Relaxed surfaces of Zn5SeS4 (I-4m2)

Miller indices refer to the conventional cell with roughly a = 3.8 Å, c = 27.2 Å. A slab's termination, or an adsorbate's site, needn't be the most stable one. Unless it was free, the lattice is the bulk crystal's, which may come from another functional.

A (1 1 10) slab (24 S, 6 Se and 30 Zn atoms), relaxed in r2SCAN:
60
Lattice="5.4466 0 0 0 19.2466 0 0 0 23.7285" pbc="T T F"
Se 4.046 5.847 6.724
S 4.073 1.824 6.866
S 4.105 9.674 6.993
S 4.091 13.471 7.02
S 4.083 17.259 6.988
Zn 5.056 3.797 7.366
Zn 5.21 7.769 7.492
Zn 5.141 19.184 7.496
Zn 5.164 11.573 7.574
Zn 5.159 15.372 7.585
Zn 2.77 1.833 8.777
Zn 2.847 5.866 8.842
Se 1.435 3.868 8.909
Zn 2.817 9.651 8.913
Zn 2.809 13.46 8.944
Zn 2.798 17.262 8.91
S 1.455 7.745 9.017
S 1.432 19.17 8.975
S 1.453 11.553 9.052
S 1.442 15.36 9.07
Se 4.139 1.924 10.833
S 4.153 5.825 10.836
Zn 0.085 3.926 10.95
Zn 0.08 7.727 10.935
S 4.161 9.633 10.874
S 4.157 13.442 10.906
S 4.146 17.247 10.876
Zn 0.062 19.156 10.899
Zn 0.082 11.538 10.97
Zn 0.076 15.346 10.995
Zn 2.799 5.807 12.733
Zn 2.785 1.997 12.83
S 1.433 7.712 12.823
Zn 2.805 9.616 12.759
Zn 2.803 13.426 12.793
Zn 2.808 17.227 12.779
S 1.423 3.907 12.853
S 1.438 11.52 12.854
S 1.43 15.328 12.893
Se 1.416 19.229 12.895
S 4.165 5.794 14.658
S 4.176 9.6 14.676
S 4.178 13.408 14.712
S 4.155 1.984 14.753
Zn 0.075 3.891 14.818
Zn 0.085 7.694 14.784
Zn 0.094 11.503 14.815
Se 4.158 17.286 14.819
Zn 0.124 15.288 14.887
Zn 0.047 0.074 14.952
Zn 2.436 5.782 16.144
Zn 2.418 1.97 16.233
Zn 2.441 9.581 16.154
Zn 2.486 13.385 16.236
Zn 2.333 17.357 16.363
S 1.36 3.895 16.74
S 1.367 7.682 16.709
S 1.382 11.48 16.735
S 1.35 0.083 16.862
Se 1.323 15.307 17.004

A (100) slab (24 S, 6 Se and 30 Zn atoms), relaxed in r2SCAN:
60
Lattice="3.8513 0 0 0 27.205 0 0 0 23.5682" pbc="T T F"
Se 0 20.402 6.744
S 0 3.925 6.825
S 0 9.699 6.82
S 0 14.987 6.911
S 0 25.832 6.884
Zn 1.926 8.622 7.296
Zn 1.926 2.899 7.402
Zn 1.926 13.943 7.459
Zn 1.926 19.258 7.495
Zn 1.926 24.799 7.451
Zn 0 5.249 8.721
Se 1.926 6.741 8.778
Zn 0 10.89 8.806
Zn 0 21.746 8.767
Zn 0 27.086 8.828
S 1.926 1.213 8.937
S 1.926 12.218 8.95
Zn 0 16.222 8.865
S 1.926 23.078 8.948
S 1.926 17.553 9.004
S 0 3.951 10.72
S 0 9.523 10.743
Zn 1.926 2.606 10.831
Zn 1.926 8.181 10.777
S 0 14.884 10.83
Se 0 20.358 10.83
S 0 25.765 10.802
Zn 1.926 13.539 10.896
Zn 1.926 18.88 10.949
Zn 1.926 24.421 10.892
Zn 0 5.278 12.619
S 1.926 1.282 12.738
Se 1.926 6.756 12.738
Zn 0 10.818 12.677
Zn 0 16.208 12.737
Zn 0 27.142 12.672
S 1.926 12.163 12.767
S 1.926 17.553 12.849
Zn 0 21.783 12.791
S 1.926 23.126 12.825
S 0 3.951 14.564
S 0 9.476 14.62
S 0 14.815 14.632
S 0 25.82 14.619
Zn 1.926 2.619 14.703
Zn 1.926 13.484 14.74
Zn 1.926 8.144 14.801
Zn 1.926 18.851 14.847
Se 0 20.344 14.79
Zn 1.926 24.493 14.762
Zn 0 0.341 16.109
Zn 0 5.655 16.073
Zn 0 11.196 16.117
Zn 0 16.501 16.166
Zn 0 22.225 16.272
S 1.926 1.384 16.657
S 1.926 12.229 16.684
S 1.926 17.528 16.743
S 1.926 23.302 16.748
Se 1.926 6.799 16.824

A (101) slab (12 S, 3 Se and 15 Zn atoms), relaxed in r2SCAN with the first 10 atoms held:
30
Lattice="3.8513 0 0 -1.9256 13.7381 0 0 0 24.7791" pbc="T T F"
Zn 1.926 7.387 10.783
S 0 8.705 10.97
Zn 1.926 12.658 11.53
S 1.926 0.237 11.716
Zn 0 4.192 12.276
Se 1.926 5.654 12.483
Zn 0 9.755 13.063
S 1.926 11.072 13.25
Zn 1.926 1.284 13.809
S 0 2.603 13.996
S 0 9.428 7.043
Zn 1.926 8.349 7.349
S 1.926 0.852 7.784
Zn 1.926 13.48 8.178
Se 1.926 6.21 8.469
Zn 0 4.941 8.993
Zn 0 10.291 9.241
S 1.926 11.588 9.437
Zn 1.926 1.734 9.936
S 0 3.081 10.176
S 0 8.105 14.696
Zn 1.926 6.733 14.792
Zn 1.926 12.092 15.441
S 0 13.396 15.469
Zn 0 3.786 16.218
Zn 0 9.577 16.444
Se 1.926 5.185 16.544
S 1.926 10.53 17.133
Zn 1.926 1.201 17.191
S 0 2.105 17.856
